Relaxed structures: P63/mmc Mg(0001) on I-42m Cu2CdGeSe4(001)

15 cells of Mg(0001) on 4 of Cu2CdGeSe4(001), with [25-70] along [100]; the film is strained by +3.6% and −0.3% in the plane and −0.8% along its normal. The learned potential PET-MAD placed the film on the substrate, for up to three pairs of terminations. DFT then relaxed up to 6 Å on each side of the interface, with the rest of the substrate held and the rest of the film rigid, and the same atoms of each slab alone.

The interface (Cd16Cu32Ge16Mg75Se64), relaxed in r2SCAN+rVV10:
203
Lattice="11.5081 0 0 0 11.5081 0 0 0 46.08" pbc="T T F"
Cu 2.879 0.012 6.819
Cu 8.633 0.012 6.819
Cu 2.879 5.766 6.819
Cu 8.633 5.766 6.819
Se 4.601 1.435 6.874
Se 10.355 1.435 6.874
Se 1.166 4.33 6.872
Se 6.92 4.33 6.872
Se 4.601 7.189 6.874
Se 10.355 7.189 6.874
Se 1.166 10.084 6.872
Se 6.92 10.084 6.872
Cd 2.874 2.876 8.327
Cd 8.628 2.876 8.327
Cd 2.874 8.63 8.327
Cd 8.628 8.63 8.327
Ge 5.753 5.752 8.4
Ge 11.507 5.752 8.4
Ge 5.753 11.506 8.4
Ge 11.507 11.506 8.4
Se 1.338 1.329 9.888
Se 7.092 1.329 9.888
Se 4.413 4.424 9.888
Se 10.167 4.424 9.888
Se 1.338 7.083 9.888
Se 7.092 7.083 9.888
Se 4.413 10.178 9.888
Se 10.167 10.178 9.888
Cu 2.877 0 11.138
Cu 8.631 0 11.138
Cu 0 2.877 11.138
Cu 5.754 2.877 11.138
Cu 2.877 5.754 11.138
Cu 8.631 5.754 11.138
Cu 0 8.631 11.138
Cu 5.754 8.631 11.138
Se 4.204 1.55 12.401
Se 9.958 1.55 12.401
Se 1.55 4.204 12.401
Se 7.304 4.204 12.401
Se 4.204 7.304 12.401
Se 9.958 7.304 12.401
Se 1.55 9.958 12.401
Se 7.304 9.958 12.401
Cd 0 0 13.897
Cd 5.754 0 13.897
Ge 2.877 2.877 13.897
Ge 8.631 2.877 13.897
Cd 0 5.754 13.897
Cd 5.754 5.754 13.897
Ge 2.877 8.631 13.897
Ge 8.631 8.631 13.897
Se 1.55 1.55 15.393
Se 7.304 1.55 15.393
Se 4.204 4.204 15.393
Se 9.958 4.204 15.393
Se 1.55 7.304 15.393
Se 7.304 7.304 15.393
Se 4.204 9.958 15.393
Se 9.958 9.958 15.393
Cu 2.877 0 16.656
Cu 8.631 0 16.656
Cu 0 2.877 16.656
Cu 5.754 2.877 16.656
Cu 2.877 5.754 16.656
Cu 8.631 5.754 16.656
Cu 0 8.631 16.656
Cu 5.754 8.631 16.656
Se 4.427 1.327 17.92
Se 10.181 1.327 17.92
Se 1.327 4.427 17.92
Se 7.081 4.427 17.92
Se 4.427 7.081 17.92
Se 10.181 7.081 17.92
Se 1.327 10.181 17.92
Se 7.081 10.181 17.92
Ge 0 0 19.416
Ge 5.754 0 19.416
Cd 2.877 2.877 19.416
Cd 8.631 2.877 19.416
Ge 0 5.754 19.416
Ge 5.754 5.754 19.416
Cd 2.877 8.631 19.416
Cd 8.631 8.631 19.416
Se 1.327 1.327 20.912
Se 7.081 1.327 20.912
Se 4.427 4.427 20.912
Se 10.181 4.427 20.912
Se 1.327 7.081 20.912
Se 7.081 7.081 20.912
Se 4.427 10.181 20.912
Se 10.181 10.181 20.912
Cu 8.66 0.038 22.139
Cu 2.827 5.698 22.144
Cu 11.495 2.882 22.18
Cu 5.852 2.962 22.173
Cu 8.638 5.758 22.229
Cu 11.419 8.549 22.165
Cu 5.784 8.643 22.172
Cu 2.861 11.488 22.18
Se 4.247 1.579 23.324
Se 4.25 7.213 23.33
Se 9.905 1.595 23.448
Se 1.511 9.9 23.368
Se 7.416 9.94 23.39
Se 1.478 4.245 23.479
Se 7.335 4.199 23.589
Se 9.949 7.31 23.593
Ge 3.417 9.091 24.614
Cd 0.41 0.434 24.724
Ge 2.411 2.326 24.706
Cd 5.381 11.085 24.652
Cd 5.275 5.266 24.807
Cd 0.34 6.107 24.97
Ge 8.741 2.91 25.148
Ge 8.598 8.689 25.125
Se 7.162 1.212 26.151
Se 10.312 10.286 26.264
Se 3.645 3.744 26.404
Se 2.242 7.583 26.41
Cu 7.107 8.425 26.895
Cu 9.939 3.493 27.071
Cu 0.568 9.026 27.085
Cu 5.387 2.377 27.164
Se 5.857 6.432 27.193
Se 0.405 2.128 27.254
Se 10.366 5.908 27.378
Se 5.258 10.053 27.383
Mg 8.077 10.729 27.849
Mg 3.463 6.151 28.438
Mg 2.739 9.36 28.746
Mg 7.373 2.265 28.802
Mg 8.834 7.685 28.767
Mg 0.893 4.046 28.918
Mg 1.772 0.772 29.025
Mg 0.505 7.115 29.03
Mg 4.875 0.33 29.117
Mg 10.234 1.582 29.133
Mg 10.992 10.084 29.127
Mg 3.973 3.158 29.159
Mg 6.384 5.029 29.204
Mg 5.812 8.305 29.191
Mg 9.327 4.552 29.37
Mg 8.421 0.881 31.449
Mg 3.84 7.88 31.441
Mg 1.628 5.592 31.455
Mg 9.169 9.368 31.471
Mg 3.124 10.957 31.544
Mg 0.03 0.238 31.622
Mg 5.453 1.81 31.625
Mg 2.327 2.507 31.589
Mg 10.829 3.301 31.649
Mg 4.619 4.872 31.608
Mg 10.088 6.388 31.623
Mg 7.032 7.048 31.593
Mg 0.814 8.693 31.591
Mg 6.157 10.199 31.621
Mg 7.7 3.972 31.706
Mg 4.86 0.001 34.131
Mg 1.792 0.768 34.131
Mg 10.231 1.535 34.131
Mg 7.162 2.302 34.131
Mg 4.093 3.07 34.131
Mg 1.024 3.837 34.131
Mg 9.464 4.604 34.131
Mg 6.395 5.371 34.131
Mg 3.326 6.138 34.131
Mg 0.257 6.905 34.131
Mg 8.696 7.673 34.131
Mg 5.628 8.44 34.131
Mg 2.559 9.207 34.131
Mg 10.998 9.974 34.131
Mg 7.929 10.742 34.131
Mg 0.039 0.215 36.706
Mg 8.478 0.983 36.706
Mg 5.409 1.75 36.706
Mg 2.34 2.517 36.706
Mg 10.78 3.284 36.706
Mg 7.711 4.051 36.706
Mg 4.642 4.819 36.706
Mg 1.573 5.586 36.706
Mg 10.012 6.353 36.706
Mg 6.944 7.12 36.706
Mg 3.875 7.888 36.706
Mg 0.806 8.655 36.706
Mg 9.245 9.422 36.706
Mg 6.176 10.189 36.706
Mg 3.108 10.956 36.706
Mg 4.862 0 39.299
Mg 1.793 0.767 39.299
Mg 10.232 1.534 39.299
Mg 7.163 2.301 39.299
Mg 4.094 3.068 39.299
Mg 1.026 3.836 39.299
Mg 9.465 4.603 39.299
Mg 6.396 5.37 39.299
Mg 3.327 6.137 39.299
Mg 0.258 6.904 39.299
Mg 8.697 7.672 39.299
Mg 5.629 8.439 39.299
Mg 2.56 9.206 39.299
Mg 10.999 9.973 39.299
Mg 7.93 10.74 39.299

The strained slab of P63/mmc Mg(0001) alone (Mg75), relaxed in r2SCAN+rVV10:
75
Lattice="11.5081 0 0 0 11.5081 0 0 0 24" pbc="T T F"
Mg 1.806 0.764 6.835
Mg 10.245 1.531 6.836
Mg 7.178 2.295 6.835
Mg 4.108 3.063 6.837
Mg 1.038 3.83 6.837
Mg 9.481 4.597 6.838
Mg 6.41 5.363 6.834
Mg 3.34 6.133 6.836
Mg 0.271 6.9 6.833
Mg 8.711 7.667 6.836
Mg 5.64 8.434 6.841
Mg 2.572 9.202 6.836
Mg 11.012 9.971 6.835
Mg 7.942 10.736 6.835
Mg 4.874 11.502 6.835
Mg 0.064 0.204 9.428
Mg 8.503 0.969 9.429
Mg 5.434 1.741 9.427
Mg 2.364 2.507 9.428
Mg 10.801 3.271 9.428
Mg 7.732 4.038 9.428
Mg 4.663 4.809 9.429
Mg 1.594 5.575 9.428
Mg 10.035 6.34 9.429
Mg 6.965 7.107 9.426
Mg 3.896 7.878 9.43
Mg 0.826 8.643 9.427
Mg 9.266 9.41 9.428
Mg 6.2 10.179 9.429
Mg 3.131 10.946 9.428
Mg 1.804 0.764 11.998
Mg 10.243 1.531 11.998
Mg 7.174 2.299 11.998
Mg 4.106 3.066 11.998
Mg 1.037 3.833 11.998
Mg 9.476 4.6 11.998
Mg 6.407 5.367 11.998
Mg 3.338 6.135 11.998
Mg 0.27 6.902 11.998
Mg 8.709 7.669 11.998
Mg 5.64 8.436 11.998
Mg 2.571 9.203 11.998
Mg 11.01 9.971 11.998
Mg 7.942 10.738 11.998
Mg 4.873 11.505 11.998
Mg 0.051 0.212 14.573
Mg 8.491 0.979 14.573
Mg 5.422 1.746 14.573
Mg 2.353 2.513 14.573
Mg 10.792 3.28 14.573
Mg 7.723 4.048 14.573
Mg 4.654 4.815 14.573
Mg 1.586 5.582 14.573
Mg 10.025 6.349 14.573
Mg 6.956 7.117 14.573
Mg 3.887 7.884 14.573
Mg 0.818 8.651 14.573
Mg 9.258 9.418 14.573
Mg 6.189 10.185 14.573
Mg 3.12 10.953 14.573
Mg 1.805 0.763 17.167
Mg 10.244 1.53 17.167
Mg 7.176 2.297 17.167
Mg 4.107 3.065 17.167
Mg 1.038 3.832 17.167
Mg 9.477 4.599 17.167
Mg 6.408 5.366 17.167
Mg 3.34 6.133 17.167
Mg 0.271 6.901 17.167
Mg 8.71 7.668 17.167
Mg 5.641 8.435 17.167
Mg 2.572 9.202 17.167
Mg 11.012 9.969 17.167
Mg 7.943 10.737 17.167
Mg 4.874 11.504 17.167
